Relaxed point defects in KY2AgTe4 (Cmcm)

Each is one defect in a periodic cell, named by the atoms that it adds and removes. Nearby atoms may have rearranged, and its site needn't be the most stable one. Unless it was free, the lattice is the bulk crystal's, which may come from another functional.

One Te vacancy (Ag10K10Te39Y20), relaxed in r2SCAN+rVV10:
79
Lattice="-11.0742 -7.3852 0 11.0742 -7.3852 0 0 -14.7704 15.6279" pbc="T T T"
Te 0 -14.774 0.014
Te -6.631 -7.376 0.033
Te 6.631 -7.376 0.033
Te -2.193 -7.368 0.052
Te 2.193 -7.368 0.052
Y 0 -9.402 0.995
Y -4.419 -9.366 1.077
Y 4.419 -9.366 1.077
Y -8.85 -9.337 1.083
Y 8.85 -9.337 1.083
Te -6.672 -11.384 1.701
Te -2.224 -11.355 1.746
Te 2.224 -11.355 1.746
Te 6.672 -11.384 1.701
Te 0 -3.988 1.682
Ag 0 -17.069 3.907
Te -2.263 -15.493 3.907
Te 2.263 -15.493 3.907
K -4.536 -13.026 3.907
K 4.536 -13.026 3.907
K 0 -12.944 3.907
Ag -6.506 -9.658 3.907
Ag 6.506 -9.658 3.907
Ag -1.358 -9.391 3.907
Ag 1.358 -9.391 3.907
Te -4.129 -8.243 3.907
Te 4.129 -8.243 3.907
K -2.088 -5.648 3.907
K 2.088 -5.648 3.907
Te 0 -18.758 6.132
Te -6.672 -11.384 6.113
Te -2.224 -11.355 6.068
Te 2.224 -11.355 6.068
Te 6.672 -11.384 6.113
Y -2.224 -16.722 6.731
Y 2.224 -16.722 6.731
Y -4.419 -9.366 6.737
Y 4.419 -9.366 6.737
Y 0 -9.402 6.819
Te -8.881 -14.753 7.761
Te -4.443 -14.762 7.781
Te 0 -14.774 7.8
Te 4.443 -14.762 7.781
Te 8.881 -14.753 7.761
Y -2.22 -12.809 8.838
Y 2.22 -12.809 8.838
Y -4.422 -20.2 8.881
Y 0 -20.201 8.899
Y 4.422 -20.2 8.881
Te -6.641 -18.163 9.486
Te -2.213 -18.156 9.493
Te 2.213 -18.156 9.493
Te 6.641 -18.163 9.486
Te 0 -10.787 9.511
K -2.223 -24.018 11.721
K 2.223 -24.018 11.721
Te -4.417 -21.451 11.721
Te 0 -21.465 11.721
Te 4.417 -21.451 11.721
Ag -6.624 -19.82 11.721
Ag -2.203 -19.821 11.721
Ag 2.203 -19.821 11.721
Ag 6.624 -19.82 11.721
K -4.429 -16.614 11.721
K 0 -16.586 11.721
K 4.429 -16.614 11.721
Te -2.235 -14.051 11.721
Te 2.235 -14.051 11.721
Ag 0 -12.486 11.721
Te 0 -25.557 13.931
Te -2.213 -18.156 13.949
Te 2.213 -18.156 13.949
Te -6.641 -18.163 13.956
Te 6.641 -18.163 13.956
Y 0 -20.201 14.543
Y -8.854 -20.194 14.604
Y -4.422 -20.2 14.561
Y 4.422 -20.2 14.561
Y 8.854 -20.194 14.604
